Relaxed structures from a DFT study of SiBr2(CH3)2 adsorbed on Mo(110)

They can include metastable forms and reference structures, such as a clean host or a free molecule. Learned potentials proposed many of the starting structures, and made any amorphous part.

A slab (Br2C2H6Mo64Si), relaxed in rev-vdW-DF2 with the first 32 atoms held:
75
Lattice="10.9074 0 0 -3.6358 10.2836 0 0 0 25" pbc="T T F"
Mo 0 0 6
Mo 2.727 0 6
Mo 5.454 0 6
Mo 8.181 0 6
Mo -0.909 2.571 6
Mo 1.818 2.571 6
Mo 4.545 2.571 6
Mo 7.272 2.571 6
Mo -1.818 5.142 6
Mo 0.909 5.142 6
Mo 3.636 5.142 6
Mo 6.363 5.142 6
Mo -2.727 7.713 6
Mo 0 7.713 6
Mo 2.727 7.713 6
Mo 5.454 7.713 6
Mo 0.909 1.285 8.226
Mo 3.636 1.285 8.226
Mo 6.363 1.285 8.226
Mo 9.089 1.285 8.226
Mo 0 3.856 8.226
Mo 2.727 3.856 8.226
Mo 5.454 3.856 8.226
Mo 8.181 3.856 8.226
Mo -0.909 6.427 8.226
Mo 1.818 6.427 8.226
Mo 4.545 6.427 8.226
Mo 7.272 6.427 8.226
Mo -1.818 8.998 8.226
Mo 0.909 8.998 8.226
Mo 3.636 8.998 8.226
Mo 6.363 8.998 8.226
Mo -0.001 0 10.464
Mo 5.455 -0.001 10.455
Mo -0.91 2.572 10.463
Mo 1.818 2.571 10.469
Mo 4.546 2.571 10.464
Mo 7.273 2.57 10.456
Mo 0.907 5.142 10.463
Mo 3.636 5.143 10.464
Mo 6.356 5.149 10.47
Mo 9.087 5.143 10.456
Mo 0.001 7.712 10.457
Mo 2.734 7.707 10.465
Mo 5.452 7.714 10.462
Mo 8.172 7.717 10.47
Mo -0.908 10.282 10.464
Mo 4.552 10.28 10.465
Mo 0.918 1.301 12.598
Mo 3.644 1.28 12.604
Mo 6.36 1.284 12.604
Mo 9.087 1.306 12.59
Mo 2.715 3.843 12.599
Mo 5.455 3.83 12.586
Mo -0.007 3.861 12.601
Mo 8.18 3.853 12.605
Mo -0.906 6.429 12.605
Mo 1.798 6.423 12.59
Mo 7.292 6.413 12.575
Mo -1.793 9.006 12.586
Mo 0.909 9.001 12.604
Mo 3.623 9.007 12.574
Mo 4.528 6.424 12.666
Mo 6.36 9.014 12.665
Br 4.565 6.092 15.434
Br 6.678 9.1 15.435
H 3.126 9.348 15.393
C 3.425 9.138 16.435
Si 4.94 8.074 16.518
H 2.585 8.631 16.934
H 3.617 10.101 16.933
H 6.428 7.03 18.203
C 5.529 7.66 18.236
H 4.741 7.122 18.783
H 5.766 8.585 18.784

A slab (Br2C2H6Mo64Si), relaxed in rev-vdW-DF2 with the first 32 atoms held:
75
Lattice="10.9074 0 0 -3.6358 10.2836 0 0 0 25" pbc="T T F"
Mo 0 0 6
Mo 2.727 0 6
Mo 5.454 0 6
Mo 8.181 0 6
Mo -0.909 2.571 6
Mo 1.818 2.571 6
Mo 4.545 2.571 6
Mo 7.272 2.571 6
Mo -1.818 5.142 6
Mo 0.909 5.142 6
Mo 3.636 5.142 6
Mo 6.363 5.142 6
Mo -2.727 7.713 6
Mo 0 7.713 6
Mo 2.727 7.713 6
Mo 5.454 7.713 6
Mo 0.909 1.285 8.226
Mo 3.636 1.285 8.226
Mo 6.363 1.285 8.226
Mo 9.089 1.285 8.226
Mo 0 3.856 8.226
Mo 2.727 3.856 8.226
Mo 5.454 3.856 8.226
Mo 8.181 3.856 8.226
Mo -0.909 6.427 8.226
Mo 1.818 6.427 8.226
Mo 4.545 6.427 8.226
Mo 7.272 6.427 8.226
Mo -1.818 8.998 8.226
Mo 0.909 8.998 8.226
Mo 3.636 8.998 8.226
Mo 6.363 8.998 8.226
Mo -0.001 0.001 10.455
Mo 2.726 0.002 10.464
Mo 5.455 0 10.464
Mo 8.173 0.004 10.465
Mo 1.817 2.572 10.457
Mo 4.554 2.567 10.47
Mo 7.274 2.57 10.462
Mo 9.992 2.577 10.465
Mo -1.818 5.141 10.464
Mo 0.911 5.141 10.463
Mo 3.638 5.141 10.456
Mo 6.37 5.135 10.47
Mo 0 7.713 10.469
Mo 2.728 7.712 10.463
Mo 5.453 7.713 10.457
Mo 8.179 7.713 10.464
Mo 0.909 1.283 12.604
Mo 3.611 1.278 12.586
Mo 9.102 1.277 12.574
Mo 0.02 3.861 12.59
Mo 2.724 3.855 12.605
Mo 5.433 3.871 12.575
Mo -0.897 6.441 12.598
Mo 1.825 6.423 12.601
Mo 4.545 6.431 12.605
Mo 7.27 6.454 12.586
Mo -1.825 9.004 12.604
Mo 0.9 8.983 12.599
Mo 3.638 8.978 12.59
Mo 6.365 9 12.604
Mo 6.366 1.27 12.666
Mo 8.197 3.86 12.665
H 9.592 0.934 15.398
Br 6.044 1.194 15.435
Br 8.166 4.197 15.432
C 9.294 1.15 16.44
Si 7.782 2.218 16.52
H 9.101 0.19 16.943
H 10.137 1.658 16.935
C 7.191 2.639 18.235
H 6.295 3.273 18.198
H 6.949 1.718 18.786
H 7.98 3.176 18.782

A slab (Br2C2H6Mo64Si), relaxed in rev-vdW-DF2 with the first 32 atoms held:
75
Lattice="10.9074 0 0 -3.6358 10.2836 0 0 0 25" pbc="T T F"
Mo 0 0 6
Mo 2.727 0 6
Mo 5.454 0 6
Mo 8.181 0 6
Mo -0.909 2.571 6
Mo 1.818 2.571 6
Mo 4.545 2.571 6
Mo 7.272 2.571 6
Mo -1.818 5.142 6
Mo 0.909 5.142 6
Mo 3.636 5.142 6
Mo 6.363 5.142 6
Mo -2.727 7.713 6
Mo 0 7.713 6
Mo 2.727 7.713 6
Mo 5.454 7.713 6
Mo 0.909 1.285 8.226
Mo 3.636 1.285 8.226
Mo 6.363 1.285 8.226
Mo 9.089 1.285 8.226
Mo 0 3.856 8.226
Mo 2.727 3.856 8.226
Mo 5.454 3.856 8.226
Mo 8.181 3.856 8.226
Mo -0.909 6.427 8.226
Mo 1.818 6.427 8.226
Mo 4.545 6.427 8.226
Mo 7.272 6.427 8.226
Mo -1.818 8.998 8.226
Mo 0.909 8.998 8.226
Mo 3.636 8.998 8.226
Mo 6.363 8.998 8.226
Mo 2.732 -0.001 10.453
Mo 5.445 0.006 10.466
Mo 8.18 0.001 10.463
Mo 10.904 -0.001 10.461
Mo 1.823 2.573 10.475
Mo 4.538 2.572 10.466
Mo 7.273 2.573 10.46
Mo 9.992 2.572 10.457
Mo -1.81 5.136 10.466
Mo 0.91 5.136 10.47
Mo 3.642 5.147 10.458
Mo 6.362 5.136 10.466
Mo -2.723 7.714 10.466
Mo -0.002 7.712 10.452
Mo 2.726 7.716 10.46
Mo 5.451 7.712 10.468
Mo 0.888 1.241 12.546
Mo 6.377 1.291 12.587
Mo 9.075 1.281 12.603
Mo 2.769 3.842 12.617
Mo -0.033 3.884 12.644
Mo 5.455 3.866 12.6
Mo 8.194 3.85 12.606
Mo -0.905 6.439 12.606
Mo 4.559 6.436 12.603
Mo 7.271 6.428 12.605
Mo 1.819 6.47 12.568
Mo -1.821 8.976 12.597
Mo 0.902 8.995 12.594
Mo 3.644 8.999 12.608
Mo 6.352 8.993 12.607
Mo 3.635 1.263 12.677
Br 1.456 4.095 15.074
H 0.306 0.641 15.337
Br 3.793 1.239 15.507
C 0.485 1.033 16.354
Si 1.926 2.198 16.4
H -0.429 1.549 16.686
H 0.683 0.177 17.02
H 3.209 3.579 18.008
C 2.373 2.871 18.079
H 1.507 3.389 18.518
H 2.664 2.048 18.748

A slab (Br2C2H6Mo64Si), relaxed in rev-vdW-DF2 with the first 32 atoms held:
75
Lattice="10.9074 0 0 -3.6358 10.2836 0 0 0 25" pbc="T T F"
Mo 0 0 6
Mo 2.727 0 6
Mo 5.454 0 6
Mo 8.181 0 6
Mo -0.909 2.571 6
Mo 1.818 2.571 6
Mo 4.545 2.571 6
Mo 7.272 2.571 6
Mo -1.818 5.142 6
Mo 0.909 5.142 6
Mo 3.636 5.142 6
Mo 6.363 5.142 6
Mo -2.727 7.713 6
Mo 0 7.713 6
Mo 2.727 7.713 6
Mo 5.454 7.713 6
Mo 0.909 1.285 8.226
Mo 3.636 1.285 8.226
Mo 6.363 1.285 8.226
Mo 9.089 1.285 8.226
Mo 0 3.856 8.226
Mo 2.727 3.856 8.226
Mo 5.454 3.856 8.226
Mo 8.181 3.856 8.226
Mo -0.909 6.427 8.226
Mo 1.818 6.427 8.226
Mo 4.545 6.427 8.226
Mo 7.272 6.427 8.226
Mo -1.818 8.998 8.226
Mo 0.909 8.998 8.226
Mo 3.636 8.998 8.226
Mo 6.363 8.998 8.226
Mo -0.001 0.003 10.462
Mo 5.448 0.006 10.464
Mo 8.18 0 10.46
Mo -0.909 2.572 10.461
Mo 1.828 2.566 10.466
Mo 4.533 2.575 10.475
Mo 7.273 2.571 10.461
Mo -1.817 5.143 10.46
Mo 0.918 5.135 10.464
Mo 3.635 5.143 10.462
Mo 6.363 5.138 10.467
Mo -2.724 7.716 10.469
Mo 0.001 7.71 10.456
Mo 2.726 7.715 10.457
Mo 5.451 7.709 10.467
Mo -0.908 10.282 10.46
Mo 0.895 1.269 12.584
Mo 6.389 1.287 12.585
Mo 9.091 1.287 12.605
Mo -0.018 3.856 12.583
Mo 5.476 3.873 12.584
Mo 8.187 3.858 12.604
Mo -0.909 6.424 12.602
Mo 1.815 6.448 12.585
Mo 4.555 6.447 12.591
Mo 7.279 6.428 12.609
Mo -1.827 8.984 12.593
Mo 0.915 8.974 12.582
Mo 3.638 9.002 12.606
Mo 6.357 9.001 12.607
Mo 3.618 1.276 12.652
Mo 2.734 3.874 12.668
Br 4.085 0.907 15.408
H 0.556 1.549 15.414
Br 2.79 4.292 15.445
C 0.916 1.628 16.454
Si 2.646 2.286 16.537
H 0.87 0.627 16.911
H 0.236 2.304 16.997
H 4.348 2.92 18.226
C 3.322 2.527 18.257
H 3.328 1.567 18.795
H 2.69 3.236 18.813

A slab (Br2C2H6Mo64Si), relaxed in rev-vdW-DF2 with the first 32 atoms held:
75
Lattice="10.9074 0 0 -3.6358 10.2836 0 0 0 25" pbc="T T F"
Mo 0 0 6
Mo 2.727 0 6
Mo 5.454 0 6
Mo 8.181 0 6
Mo -0.909 2.571 6
Mo 1.818 2.571 6
Mo 4.545 2.571 6
Mo 7.272 2.571 6
Mo -1.818 5.142 6
Mo 0.909 5.142 6
Mo 3.636 5.142 6
Mo 6.363 5.142 6
Mo -2.727 7.713 6
Mo 0 7.713 6
Mo 2.727 7.713 6
Mo 5.454 7.713 6
Mo 0.909 1.285 8.226
Mo 3.636 1.285 8.226
Mo 6.363 1.285 8.226
Mo 9.089 1.285 8.226
Mo 0 3.856 8.226
Mo 2.727 3.856 8.226
Mo 5.454 3.856 8.226
Mo 8.181 3.856 8.226
Mo -0.909 6.427 8.226
Mo 1.818 6.427 8.226
Mo 4.545 6.427 8.226
Mo 7.272 6.427 8.226
Mo -1.818 8.998 8.226
Mo 0.909 8.998 8.226
Mo 3.636 8.998 8.226
Mo 6.363 8.998 8.226
Mo 2.717 0.006 10.465
Mo 5.451 0 10.456
Mo 8.179 0 10.46
Mo 10.9 0.008 10.466
Mo -0.901 2.561 10.474
Mo 1.82 2.57 10.462
Mo 4.547 2.571 10.457
Mo 7.279 2.567 10.464
Mo -1.818 5.143 10.461
Mo 0.905 5.141 10.467
Mo 3.634 5.138 10.467
Mo 6.363 5.141 10.46
Mo -2.726 7.713 10.461
Mo 0.001 7.714 10.46
Mo 2.729 7.716 10.469
Mo 5.457 7.713 10.462
Mo 3.655 1.29 12.585
Mo 6.337 1.283 12.582
Mo 0.009 3.882 12.584
Mo 2.742 3.872 12.592
Mo 5.457 3.86 12.607
Mo 8.172 3.882 12.584
Mo -0.91 6.433 12.605
Mo 1.816 6.435 12.609
Mo 4.55 6.422 12.607
Mo 7.272 6.429 12.605
Mo -1.812 8.981 12.583
Mo 0.906 8.997 12.602
Mo 3.625 8.985 12.592
Mo 6.351 8.98 12.584
Mo 0.921 1.298 12.669
Mo 9.087 1.264 12.652
Br 1.298 1.474 15.446
Br 8.581 1.592 15.404
H 6.68 8.757 15.407
C 6.661 9.119 16.45
Si 10.356 0.685 16.536
H 5.741 8.747 16.926
H 7.535 8.695 16.969
H -0.513 2.504 18.217
C 10.36 1.407 18.253
H 0.329 1.044 18.811
H 9.451 1.1 18.791
